Relaxed structures from a DFT study of these cases:
- a 2-atom Mo cluster on bare α-Al2O3(0001)
- a single Mo adatom on bare α-Al2O3(0001)
- a 3-atom Mo cluster on bare α-Al2O3(0001)
- a 4-atom Mo cluster on bare α-Al2O3(0001)
- a 5-atom Mo cluster on bare α-Al2O3(0001)
- a 6-atom Mo cluster on bare α-Al2O3(0001)

They can include metastable forms and reference structures, such as a clean host or a free molecule. Learned potentials proposed many of the starting structures, and made any amorphous part.

A slab (Al56Mo3O84), relaxed in r2SCAN+rVV10 with the first 35 atoms held:
143
Lattice="12.5758 0 0 -6.2879 10.891 0 0 0 25.3" pbc="T T F"
Al 0.001 0 2
Al 8.085 1.556 2
Al 3.594 3.112 2
Al -0.897 4.668 2
Al 7.187 6.224 2
Al 2.696 7.78 2
Al -1.796 9.336 2
O 11.002 0.59 2.137
O 1.299 1.069 2.137
O 3.871 1.453 2.137
O 6.511 2.146 2.137
O 9.383 2.625 2.137
O -0.621 3.009 2.137
O 2.019 3.702 2.137
O 4.892 4.181 2.137
O 7.464 4.565 2.137
O -2.472 5.258 2.137
O 0.401 5.737 2.137
O 2.972 6.121 2.137
O 5.612 6.814 2.137
O -4.091 7.293 2.137
O -1.519 7.677 2.137
O 1.121 8.369 2.137
O 3.994 8.848 2.137
O 6.565 9.233 2.137
O -3.37 9.925 2.137
O -0.498 10.404 2.137
O 2.074 10.789 2.137
Al 5.39 1.038 3.002
Al 0.899 2.593 3.002
Al 8.984 4.149 3.002
Al 4.492 5.705 3.002
Al 0.001 7.261 3.002
Al -4.49 8.817 3.002
Al 3.594 10.373 3.002
Al 2.695 0.516 3.287
Al 10.781 2.077 3.286
Al 6.291 3.623 3.276
Al 1.791 5.188 3.285
Al -2.688 6.742 3.285
Al 5.392 8.305 3.284
Al 0.897 9.855 3.284
O 4.271 0.062 4.284
O 6.788 0.559 4.267
O 9.599 0.932 4.273
O -0.216 1.617 4.287
O 2.29 2.109 4.276
O 5.091 2.503 4.283
O 7.872 3.18 4.267
O 10.39 3.672 4.282
O 0.612 4.045 4.283
O 3.379 4.727 4.28
O 5.891 5.244 4.28
O 8.708 5.603 4.272
O -1.1 6.287 4.276
O 1.423 6.782 4.298
O 4.2 7.159 4.291
O 6.953 7.83 4.302
O -3.097 8.337 4.288
O -0.283 8.704 4.278
O 2.481 9.402 4.277
O 4.997 9.896 4.284
O -4.786 10.262 4.288
Al 8.089 1.556 5.147
Al 12.572 0.002 5.189
Al 3.563 3.092 5.175
Al -0.893 4.675 5.186
Al 7.222 6.212 5.167
Al 2.693 7.812 5.196
Al -1.792 9.325 5.185
Al 4.481 5.712 5.492
Al 5.378 1.018 5.606
Al 0.883 2.59 5.597
Al 9.014 4.144 5.614
Al 0.003 7.256 5.595
Al -4.495 8.823 5.6
Al 3.596 10.386 5.593
O 6.698 2.043 6.402
O 7.457 4.79 6.424
O -0.687 10.283 6.446
O 8.367 0.107 6.461
O 11.172 0.486 6.493
O 1.116 0.976 6.495
O 3.879 1.693 6.476
O 9.187 2.516 6.462
O -0.62 3.217 6.493
O 2.188 3.579 6.474
O 4.715 4.141 6.486
O -2.275 5.16 6.455
O 0.227 5.642 6.49
O 3.051 6.289 6.543
O 8.271 7.188 6.479
O -1.507 7.875 6.487
O 1.308 8.249 6.488
O 3.803 8.767 6.48
O 6.566 9.434 6.498
O -3.2 9.817 6.491
O 5.693 6.63 6.599
Al 6.312 3.605 7.265
Al 2.724 0.524 7.509
Al 10.748 2.106 7.506
Al 1.779 5.166 7.515
Al -2.691 6.722 7.491
Al 5.377 8.331 7.537
Al 0.876 9.886 7.477
Al 8.073 1.552 7.719
Al 0.001 0.021 7.77
Al 3.594 3.091 7.783
Al -0.934 4.66 7.777
Al 7.234 6.201 7.792
Al 2.683 7.818 7.807
Al -1.789 9.367 7.772
Al 4.473 5.756 8.142
O 6.919 0.485 8.547
O 7.696 3.154 8.526
O 4.137 0.013 8.618
O 9.571 1.164 8.636
O -0.413 1.536 8.643
O 5.176 2.673 8.579
O 10.507 3.578 8.632
O 0.605 4.248 8.641
O 3.23 4.642 8.578
O 6.033 5.077 8.63
O 8.734 5.75 8.597
O -1.3 6.191 8.643
O 1.567 6.678 8.626
O 4.211 7.384 8.62
O 6.802 7.737 8.633
O -2.913 8.232 8.622
O -0.273 8.929 8.631
O 2.281 9.344 8.639
O -4.765 10.481 8.639
O 2.475 2.009 8.655
O 5.163 9.815 8.653
Al 0.893 2.594 8.788
Al -0.007 7.267 8.759
Al -4.486 8.821 8.782
Al 3.585 10.403 8.803
Al 5.415 1.023 9.229
Al 9.029 4.181 9.307
Mo 6.513 3.59 10.16
Mo 6.189 1.84 11.75
Mo 7.775 3.3 11.903

A slab (Al56Mo3O84), relaxed in PBEsol with the first 35 atoms held:
143
Lattice="12.5758 0 0 -6.2879 10.891 0 0 0 25.3" pbc="T T F"
Al 0.001 0 2
Al 8.085 1.556 2
Al 3.594 3.112 2
Al -0.897 4.668 2
Al 7.187 6.224 2
Al 2.696 7.78 2
Al -1.796 9.336 2
O 11.002 0.59 2.137
O 1.299 1.069 2.137
O 3.871 1.453 2.137
O 6.511 2.146 2.137
O 9.383 2.625 2.137
O -0.621 3.009 2.137
O 2.019 3.702 2.137
O 4.892 4.181 2.137
O 7.464 4.565 2.137
O -2.472 5.258 2.137
O 0.401 5.737 2.137
O 2.972 6.121 2.137
O 5.612 6.814 2.137
O -4.091 7.293 2.137
O -1.519 7.677 2.137
O 1.121 8.369 2.137
O 3.994 8.848 2.137
O 6.565 9.233 2.137
O -3.37 9.925 2.137
O -0.498 10.404 2.137
O 2.074 10.789 2.137
Al 5.39 1.038 3.002
Al 0.899 2.593 3.002
Al 8.984 4.149 3.002
Al 4.492 5.705 3.002
Al 0.001 7.261 3.002
Al -4.49 8.817 3.002
Al 3.594 10.373 3.002
Al 2.692 0.517 3.293
Al 10.78 2.072 3.299
Al 6.293 3.636 3.296
Al 1.795 5.184 3.286
Al -2.701 6.744 3.297
Al 5.395 8.297 3.299
Al 0.901 9.857 3.296
O 4.277 0.067 4.294
O 6.79 0.561 4.299
O 9.593 0.927 4.294
O -0.216 1.618 4.297
O 2.301 2.11 4.272
O 5.106 2.483 4.279
O 7.86 3.167 4.305
O 10.372 3.662 4.287
O 0.601 4.056 4.29
O 3.378 4.743 4.265
O 5.899 5.228 4.288
O 8.697 5.598 4.292
O -1.115 6.285 4.289
O 1.397 6.798 4.287
O 4.217 7.16 4.281
O 6.983 7.847 4.286
O -3.073 8.337 4.304
O -0.29 8.722 4.304
O 2.464 9.389 4.311
O 4.991 9.891 4.297
O -4.771 10.264 4.29
Al 3.593 3.127 5.118
Al 8.09 1.548 5.204
Al -0.927 4.651 5.192
Al 7.192 6.233 5.202
Al 2.724 7.769 5.188
Al -1.804 9.355 5.216
Al -6.279 10.881 5.201
Al -0.01 7.267 5.521
Al 5.387 1.044 5.584
Al 0.881 2.576 5.623
Al 8.967 4.148 5.613
Al 4.525 5.712 5.628
Al -4.489 8.811 5.612
Al 3.599 10.371 5.615
O 2.209 3.596 6.405
O 4.709 4.058 6.442
O 2.97 6.345 6.433
O 8.368 0.1 6.506
O 11.181 0.485 6.499
O 1.131 0.964 6.487
O 3.871 1.651 6.504
O 9.19 2.528 6.513
O -0.613 3.249 6.494
O 7.464 4.771 6.511
O -2.304 5.136 6.494
O 0.223 5.685 6.503
O 5.814 6.723 6.471
O 8.312 7.196 6.506
O -1.458 7.859 6.545
O 3.79 8.741 6.504
O 6.583 9.438 6.513
O -3.189 9.806 6.51
O -0.687 10.342 6.519
O 6.636 2.026 6.558
O 1.214 8.191 6.607
Al 1.823 5.17 7.319
Al 2.669 0.544 7.529
Al 10.814 2.078 7.53
Al 6.258 3.689 7.539
Al -2.712 6.722 7.538
Al 5.392 8.275 7.533
Al 3.57 3.132 7.645
Al 0.911 9.867 7.56
Al 0.006 0.032 7.798
Al 8.1 1.571 7.803
Al -0.886 4.642 7.812
Al 7.145 6.223 7.812
Al 2.757 7.733 7.83
Al -1.808 9.36 7.835
Al 0.006 7.298 8.232
O 3.245 4.718 8.491
Al 5.411 1.053 8.571
O -0.366 1.562 8.632
O 0.699 4.217 8.625
O -1.267 6.195 8.611
O 4.071 0.012 8.659
O 6.995 0.456 8.683
O 9.619 1.147 8.669
O 2.46 2.114 8.693
O 5.038 2.725 8.687
O 7.655 3.088 8.675
O -2.012 3.557 8.685
O 6.004 5.139 8.656
O 8.689 5.811 8.673
O 1.566 6.603 8.654
O 4.256 7.304 8.654
O 6.786 7.754 8.679
O -2.919 8.226 8.665
O -0.274 8.94 8.652
O 2.313 9.275 8.667
O 5.183 9.782 8.659
O -4.761 10.513 8.681
Al 8.974 4.148 8.798
Al -4.494 8.836 8.775
Al 3.602 10.369 8.81
Al 0.819 2.543 9.448
Al 4.515 5.724 9.397
Mo 1.912 4.968 10.244
Mo 3.291 3.254 10.45
Mo 1.597 3.318 11.872

A slab (Al56Mo3O84), relaxed in rev-vdW-DF2 with the first 35 atoms held:
143
Lattice="12.5758 0 0 -6.2879 10.891 0 0 0 25.3" pbc="T T F"
Al 0.001 0 2
Al 8.085 1.556 2
Al 3.594 3.112 2
Al -0.897 4.668 2
Al 7.187 6.224 2
Al 2.696 7.78 2
Al -1.796 9.336 2
O 11.002 0.59 2.137
O 1.299 1.069 2.137
O 3.871 1.453 2.137
O 6.511 2.146 2.137
O 9.383 2.625 2.137
O -0.621 3.009 2.137
O 2.019 3.702 2.137
O 4.892 4.181 2.137
O 7.464 4.565 2.137
O -2.472 5.258 2.137
O 0.401 5.737 2.137
O 2.972 6.121 2.137
O 5.612 6.814 2.137
O -4.091 7.293 2.137
O -1.519 7.677 2.137
O 1.121 8.369 2.137
O 3.994 8.848 2.137
O 6.565 9.233 2.137
O -3.37 9.925 2.137
O -0.498 10.404 2.137
O 2.074 10.789 2.137
Al 5.39 1.038 3.002
Al 0.899 2.593 3.002
Al 8.984 4.149 3.002
Al 4.492 5.705 3.002
Al 0.001 7.261 3.002
Al -4.49 8.817 3.002
Al 3.594 10.373 3.002
Al 2.692 0.517 3.302
Al 10.779 2.072 3.306
Al 6.293 3.635 3.304
Al 1.796 5.184 3.295
Al -2.7 6.744 3.305
Al 5.395 8.297 3.306
Al 0.901 9.858 3.305
O 4.275 0.069 4.302
O 6.791 0.561 4.307
O 9.591 0.928 4.303
O -0.217 1.618 4.307
O 2.299 2.11 4.282
O 5.107 2.485 4.291
O 7.862 3.169 4.31
O 10.375 3.662 4.296
O 0.603 4.057 4.301
O 3.377 4.74 4.278
O 5.9 5.227 4.299
O 8.698 5.6 4.301
O -1.115 6.285 4.3
O 1.398 6.795 4.3
O 4.217 7.16 4.291
O 6.982 7.846 4.296
O -3.072 8.337 4.314
O -0.289 8.719 4.313
O 2.462 9.387 4.32
O 4.991 9.89 4.304
O -4.772 10.266 4.3
Al 3.593 3.121 5.135
Al 8.087 1.551 5.211
Al -0.925 4.653 5.203
Al 7.194 6.232 5.213
Al 2.725 7.768 5.198
Al -1.801 9.359 5.221
Al 6.293 10.88 5.21
Al -0.01 7.267 5.545
Al 5.389 1.047 5.616
Al 0.881 2.576 5.636
Al 8.97 4.147 5.631
Al 4.525 5.71 5.642
Al -4.489 8.813 5.633
Al 3.595 10.371 5.633
O 2.206 3.597 6.432
O 8.361 0.1 6.523
O 11.18 0.485 6.514
O 1.131 0.964 6.507
O 3.863 1.656 6.517
O 9.198 2.526 6.529
O -0.615 3.245 6.514
O 4.711 4.058 6.47
O 7.464 4.772 6.525
O -2.301 5.139 6.51
O 0.226 5.679 6.523
O 2.97 6.343 6.456
O 5.812 6.722 6.492
O 8.314 7.193 6.523
O 3.791 8.74 6.518
O 6.576 9.438 6.528
O -3.187 9.814 6.527
O -0.685 10.33 6.527
O 6.655 2.041 6.558
O -1.465 7.858 6.565
O 1.217 8.196 6.627
Al 1.825 5.169 7.342
Al 2.671 0.545 7.541
Al 10.808 2.075 7.544
Al 6.264 3.681 7.549
Al -2.713 6.721 7.55
Al 5.393 8.276 7.546
Al 0.905 9.873 7.565
Al 3.572 3.127 7.675
Al 0.004 0.026 7.815
Al 8.096 1.575 7.815
Al -0.887 4.641 7.83
Al 7.148 6.221 7.83
Al 2.758 7.74 7.846
Al -1.811 9.362 7.842
Al 0.004 7.302 8.31
O 3.246 4.713 8.534
O -1.268 6.192 8.644
O 4.071 0.007 8.696
O 6.992 0.461 8.712
O 9.611 1.142 8.695
O -0.372 1.555 8.656
O 2.458 2.111 8.727
O 5.04 2.715 8.723
O 7.662 3.088 8.706
O -2.015 3.56 8.714
O 0.697 4.216 8.659
O 6.007 5.134 8.677
O 8.691 5.806 8.7
O 1.57 6.608 8.687
O 4.254 7.307 8.676
O 6.792 7.755 8.706
O -2.922 8.231 8.691
O -0.28 8.951 8.682
O 2.313 9.28 8.693
O 5.177 9.785 8.687
O -4.762 10.506 8.706
Al 5.408 1.045 8.783
Al 8.976 4.148 8.895
Al -4.493 8.835 8.881
Al 3.6 10.37 8.896
Al 4.522 5.729 9.427
Al 0.814 2.539 9.466
Mo 1.912 4.978 10.298
Mo 3.284 3.249 10.53
Mo 1.556 3.31 11.925

A slab (Al56Mo3O84), relaxed in PBEsol with the first 35 atoms held:
143
Lattice="12.5758 0 0 -6.2879 10.891 0 0 0 25.3" pbc="T T F"
Al 0.001 0 2
Al 8.085 1.556 2
Al 3.594 3.112 2
Al -0.897 4.668 2
Al 7.187 6.224 2
Al 2.696 7.78 2
Al -1.796 9.336 2
O 11.002 0.59 2.137
O 1.299 1.069 2.137
O 3.871 1.453 2.137
O 6.511 2.146 2.137
O 9.383 2.625 2.137
O -0.621 3.009 2.137
O 2.019 3.702 2.137
O 4.892 4.181 2.137
O 7.464 4.565 2.137
O -2.472 5.258 2.137
O 0.401 5.737 2.137
O 2.972 6.121 2.137
O 5.612 6.814 2.137
O -4.091 7.293 2.137
O -1.519 7.677 2.137
O 1.121 8.369 2.137
O 3.994 8.848 2.137
O 6.565 9.233 2.137
O -3.37 9.925 2.137
O -0.498 10.404 2.137
O 2.074 10.789 2.137
Al 5.39 1.038 3.002
Al 0.899 2.593 3.002
Al 8.984 4.149 3.002
Al 4.492 5.705 3.002
Al 0.001 7.261 3.002
Al -4.49 8.817 3.002
Al 3.594 10.373 3.002
Al 2.695 0.516 3.298
Al 10.781 2.077 3.298
Al 6.291 3.624 3.288
Al 1.79 5.188 3.296
Al -2.688 6.742 3.297
Al 5.392 8.305 3.295
Al 0.897 9.855 3.295
O 4.269 0.063 4.293
O 6.788 0.557 4.276
O 9.602 0.931 4.282
O -0.218 1.618 4.298
O 2.288 2.108 4.285
O 5.093 2.503 4.293
O 7.871 3.183 4.276
O 10.39 3.67 4.292
O 0.613 4.046 4.295
O 3.377 4.728 4.289
O 5.891 5.241 4.288
O 8.71 5.604 4.283
O -1.101 6.289 4.285
O 1.422 6.779 4.308
O 4.202 7.16 4.299
O 6.953 7.832 4.312
O -3.097 8.336 4.299
O -0.281 8.704 4.287
O 2.48 9.402 4.287
O 4.997 9.893 4.294
O -4.783 10.263 4.298
Al 12.572 0.002 5.203
Al 8.09 1.557 5.158
Al 3.563 3.091 5.189
Al -0.895 4.676 5.201
Al 7.221 6.213 5.181
Al 2.693 7.81 5.211
Al -1.79 9.326 5.198
Al 4.482 5.712 5.504
Al 5.379 1.018 5.62
Al 0.882 2.591 5.61
Al 9.013 4.144 5.629
Al 0.003 7.256 5.605
Al -4.493 8.823 5.612
Al 3.597 10.384 5.605
O 6.7 2.043 6.417
O 7.457 4.792 6.443
O 8.367 0.103 6.48
O 11.169 0.484 6.514
O 1.117 0.979 6.516
O 3.88 1.695 6.494
O 9.188 2.513 6.477
O -0.62 3.216 6.516
O 2.185 3.58 6.495
O 4.713 4.142 6.505
O -2.274 5.161 6.471
O 0.226 5.645 6.511
O 8.274 7.19 6.499
O -1.504 7.873 6.509
O 1.306 8.247 6.508
O 3.805 8.766 6.5
O 6.57 9.432 6.519
O -3.201 9.819 6.513
O -0.686 10.281 6.461
O 3.049 6.289 6.557
O 5.696 6.629 6.616
Al 6.311 3.604 7.287
Al 2.728 0.527 7.538
Al 10.744 2.108 7.535
Al 1.778 5.167 7.542
Al -2.691 6.722 7.518
Al 0.876 9.885 7.502
Al 5.379 8.327 7.564
Al 8.072 1.55 7.74
Al 0.002 0.02 7.797
Al 3.595 3.092 7.809
Al -0.94 4.66 7.806
Al 7.237 6.198 7.818
Al 2.686 7.816 7.833
Al -1.786 9.372 7.8
Al 4.471 5.752 8.157
O 7.698 3.153 8.549
O 6.921 0.482 8.575
O 5.181 2.681 8.61
O 3.224 4.641 8.611
O 8.737 5.755 8.631
O 4.138 0.018 8.652
O 9.569 1.173 8.669
O -0.425 1.532 8.677
O 2.483 2.006 8.69
O 10.505 3.576 8.668
O 0.603 4.258 8.675
O 6.035 5.072 8.663
O -1.31 6.187 8.679
O 1.575 6.671 8.659
Al -0.008 7.267 8.732
O 4.215 7.383 8.654
O 6.795 7.731 8.665
O -2.903 8.228 8.654
O -0.27 8.94 8.665
O 2.274 9.34 8.671
O 5.174 9.806 8.688
O -4.762 10.493 8.672
Al 0.891 2.593 8.767
Al -4.485 8.822 8.762
Al 3.587 10.402 8.784
Al 5.422 1.027 9.278
Al 9.03 4.187 9.364
Mo 6.522 3.589 10.159
Mo 6.177 1.847 11.775
Mo 7.752 3.3 11.936

A slab (Al56Mo3O84), relaxed in rev-vdW-DF2 with the first 35 atoms held:
143
Lattice="12.5758 0 0 -6.2879 10.891 0 0 0 25.3" pbc="T T F"
Al 0.001 0 2
Al 8.085 1.556 2
Al 3.594 3.112 2
Al -0.897 4.668 2
Al 7.187 6.224 2
Al 2.696 7.78 2
Al -1.796 9.336 2
O 11.002 0.59 2.137
O 1.299 1.069 2.137
O 3.871 1.453 2.137
O 6.511 2.146 2.137
O 9.383 2.625 2.137
O -0.621 3.009 2.137
O 2.019 3.702 2.137
O 4.892 4.181 2.137
O 7.464 4.565 2.137
O -2.472 5.258 2.137
O 0.401 5.737 2.137
O 2.972 6.121 2.137
O 5.612 6.814 2.137
O -4.091 7.293 2.137
O -1.519 7.677 2.137
O 1.121 8.369 2.137
O 3.994 8.848 2.137
O 6.565 9.233 2.137
O -3.37 9.925 2.137
O -0.498 10.404 2.137
O 2.074 10.789 2.137
Al 5.39 1.038 3.002
Al 0.899 2.593 3.002
Al 8.984 4.149 3.002
Al 4.492 5.705 3.002
Al 0.001 7.261 3.002
Al -4.49 8.817 3.002
Al 3.594 10.373 3.002
Al 2.695 0.516 3.306
Al 10.781 2.077 3.305
Al 6.291 3.624 3.296
Al 1.791 5.188 3.304
Al -2.688 6.742 3.304
Al 5.392 8.305 3.303
Al 0.897 9.854 3.303
O 4.269 0.062 4.303
O 6.788 0.557 4.285
O 9.601 0.934 4.292
O -0.218 1.617 4.306
O 2.291 2.107 4.295
O 5.093 2.504 4.303
O 7.87 3.181 4.286
O 10.391 3.67 4.301
O 0.614 4.046 4.303
O 3.377 4.729 4.3
O 5.893 5.24 4.301
O 8.71 5.604 4.291
O -1.102 6.288 4.295
O 1.423 6.78 4.318
O 4.203 7.161 4.311
O 6.951 7.831 4.322
O -3.097 8.334 4.306
O -0.282 8.706 4.297
O 2.479 9.403 4.296
O 4.997 9.894 4.304
O -4.784 10.263 4.306
Al 12.573 0.002 5.213
Al 8.089 1.555 5.171
Al 3.564 3.093 5.2
Al -0.892 4.674 5.21
Al 7.222 6.212 5.192
Al 2.693 7.812 5.221
Al -1.793 9.325 5.208
Al 4.481 5.713 5.527
Al 5.378 1.017 5.634
Al 0.883 2.589 5.63
Al 9.014 4.144 5.642
Al 0.002 7.257 5.628
Al -4.495 8.823 5.632
Al 3.598 10.386 5.626
O 6.698 2.043 6.439
O 8.365 0.105 6.497
O 11.173 0.491 6.53
O 1.121 0.973 6.532
O 3.879 1.69 6.514
O 9.188 2.516 6.501
O -0.622 3.216 6.529
O 2.189 3.583 6.511
O 4.716 4.138 6.525
O 7.457 4.788 6.463
O -2.276 5.163 6.491
O 0.228 5.64 6.526
O 8.275 7.187 6.515
O -1.512 7.874 6.524
O 1.307 8.254 6.525
O 3.806 8.765 6.516
O 6.563 9.433 6.535
O -3.201 9.82 6.527
O -0.684 10.282 6.482
O 3.044 6.29 6.579
O 5.696 6.635 6.64
Al 6.313 3.602 7.312
Al -2.691 6.723 7.535
Al 0.876 9.886 7.52
Al 2.724 0.523 7.552
Al 10.749 2.106 7.55
Al 1.777 5.166 7.556
Al 5.379 8.332 7.578
Al 0.003 0.022 7.815
Al 8.073 1.55 7.767
Al 3.595 3.089 7.829
Al -0.934 4.66 7.822
Al 7.238 6.202 7.838
Al 2.682 7.821 7.85
Al -1.79 9.366 7.818
Al 4.471 5.757 8.219
O 6.921 0.482 8.605
O 5.178 2.674 8.643
O 7.697 3.153 8.589
O 3.224 4.639 8.641
O 4.133 0.011 8.676
O 9.571 1.169 8.7
O -0.417 1.534 8.706
O 2.479 2.006 8.719
O -2.064 3.576 8.691
O 0.605 4.254 8.703
O 6.038 5.078 8.695
O 8.736 5.754 8.659
O -1.303 6.189 8.706
O 1.571 6.675 8.687
O 4.21 7.392 8.684
O 6.798 7.734 8.697
O -2.909 8.229 8.685
O -0.274 8.934 8.694
O 2.277 9.342 8.702
O 5.169 9.813 8.716
O -4.765 10.485 8.702
Al -0.006 7.267 8.849
Al 0.893 2.595 8.876
Al -4.485 8.821 8.87
Al 3.585 10.402 8.887
Al 5.416 1.017 9.304
Al 9.038 4.185 9.386
Mo 6.516 3.599 10.224
Mo 6.173 1.842 11.828
Mo 7.777 3.299 11.986

A slab (Al56Mo4O84), relaxed in r2SCAN+rVV10 with the first 35 atoms held:
144
Lattice="12.5758 0 0 -6.2879 10.891 0 0 0 25.3" pbc="T T F"
Al 0.001 0 2
Al 8.085 1.556 2
Al 3.594 3.112 2
Al -0.897 4.668 2
Al 7.187 6.224 2
Al 2.696 7.78 2
Al -1.796 9.336 2
O 11.002 0.59 2.137
O 1.299 1.069 2.137
O 3.871 1.453 2.137
O 6.511 2.146 2.137
O 9.383 2.625 2.137
O -0.621 3.009 2.137
O 2.019 3.702 2.137
O 4.892 4.181 2.137
O 7.464 4.565 2.137
O -2.472 5.258 2.137
O 0.401 5.737 2.137
O 2.972 6.121 2.137
O 5.612 6.814 2.137
O -4.091 7.293 2.137
O -1.519 7.677 2.137
O 1.121 8.369 2.137
O 3.994 8.848 2.137
O 6.565 9.233 2.137
O -3.37 9.925 2.137
O -0.498 10.404 2.137
O 2.074 10.789 2.137
Al 5.39 1.038 3.002
Al 0.899 2.593 3.002
Al 8.984 4.149 3.002
Al 4.492 5.705 3.002
Al 0.001 7.261 3.002
Al -4.49 8.817 3.002
Al 3.594 10.373 3.002
Al 2.697 0.519 3.284
Al 10.781 2.071 3.275
Al 6.284 3.633 3.282
Al 1.801 5.187 3.285
Al -2.695 6.748 3.288
Al 5.39 8.297 3.284
Al 0.897 9.85 3.287
O 4.281 0.063 4.282
O 6.784 0.554 4.274
O 9.588 0.942 4.281
O -0.216 1.625 4.263
O 2.307 2.119 4.279
O 5.106 2.491 4.278
O 7.87 3.169 4.277
O 10.383 3.688 4.284
O 0.622 4.049 4.274
O 3.388 4.735 4.275
O 5.908 5.227 4.29
O 8.695 5.597 4.287
O -1.132 6.274 4.308
O 1.393 6.781 4.292
O 4.203 7.153 4.282
O 6.969 7.845 4.28
O -3.088 8.338 4.284
O -0.294 8.708 4.295
O 2.477 9.394 4.288
O 4.988 9.892 4.265
O -4.774 10.265 4.27
Al -6.285 10.889 5.123
Al 8.065 1.538 5.165
Al 3.602 3.123 5.176
Al -0.867 4.655 5.175
Al 7.188 6.245 5.189
Al 2.696 7.77 5.188
Al -1.805 9.338 5.193
Al 8.968 4.155 5.516
Al 5.388 1.033 5.583
Al 0.926 2.6 5.606
Al 4.493 5.702 5.59
Al -0.013 7.267 5.606
Al -4.489 8.816 5.622
Al 3.581 10.354 5.605
O 11.194 0.475 6.417
O 1.108 0.959 6.431
O -0.623 3.236 6.425
O 8.361 0.125 6.461
O 3.885 1.663 6.472
O 6.682 2.025 6.47
O 9.209 2.565 6.468
O 2.218 3.607 6.451
O 4.715 4.087 6.481
O 7.515 4.742 6.518
O 0.184 5.634 6.487
O 2.986 6.327 6.494
O 5.789 6.693 6.479
O 8.294 7.183 6.459
O -1.527 7.88 6.509
O 1.294 8.264 6.493
O 3.82 8.744 6.478
O 6.552 9.453 6.458
O -3.187 9.836 6.463
O -0.689 10.325 6.513
O -2.397 5.062 6.629
Al 10.808 2.061 7.285
Al 2.689 0.549 7.415
Al 6.282 3.622 7.501
Al 1.794 5.17 7.495
Al 5.401 8.302 7.463
Al 0.912 9.856 7.503
Al -2.732 6.788 7.554
Al 0.003 0.005 7.665
Al 8.09 1.537 7.749
Al 3.566 3.111 7.764
Al -0.86 4.637 7.812
Al 7.187 6.259 7.788
Al 2.705 7.809 7.778
Al -1.843 9.342 7.794
Al 9.01 4.189 8.254
O 9.674 1.091 8.522
O -0.377 1.594 8.508
O 6.983 0.454 8.647
O 2.419 2.002 8.578
O 5.103 2.689 8.622
O 7.732 3.082 8.57
O 0.651 4.206 8.609
O 3.195 4.636 8.639
O 6.061 5.122 8.616
O 8.692 5.823 8.642
O -1.296 6.182 8.646
O 1.573 6.682 8.624
O 4.225 7.384 8.647
O 6.783 7.787 8.594
O -2.99 8.268 8.645
O -0.294 8.927 8.64
O 2.333 9.342 8.628
O -4.751 10.48 8.564
Al 5.396 1.032 8.742
O 10.559 3.472 8.667
O 5.183 9.818 8.667
O -2.227 10.881 8.666
Al 4.489 5.714 8.754
Al -0.006 7.266 8.786
Al -4.544 8.786 9.235
Al 3.573 10.376 9.235
Al 0.952 2.636 9.297
Mo 11 1.751 10.226
Mo 1.577 0.131 10.641
Mo 5.84 10.145 10.812
Mo 0.044 1.703 11.676
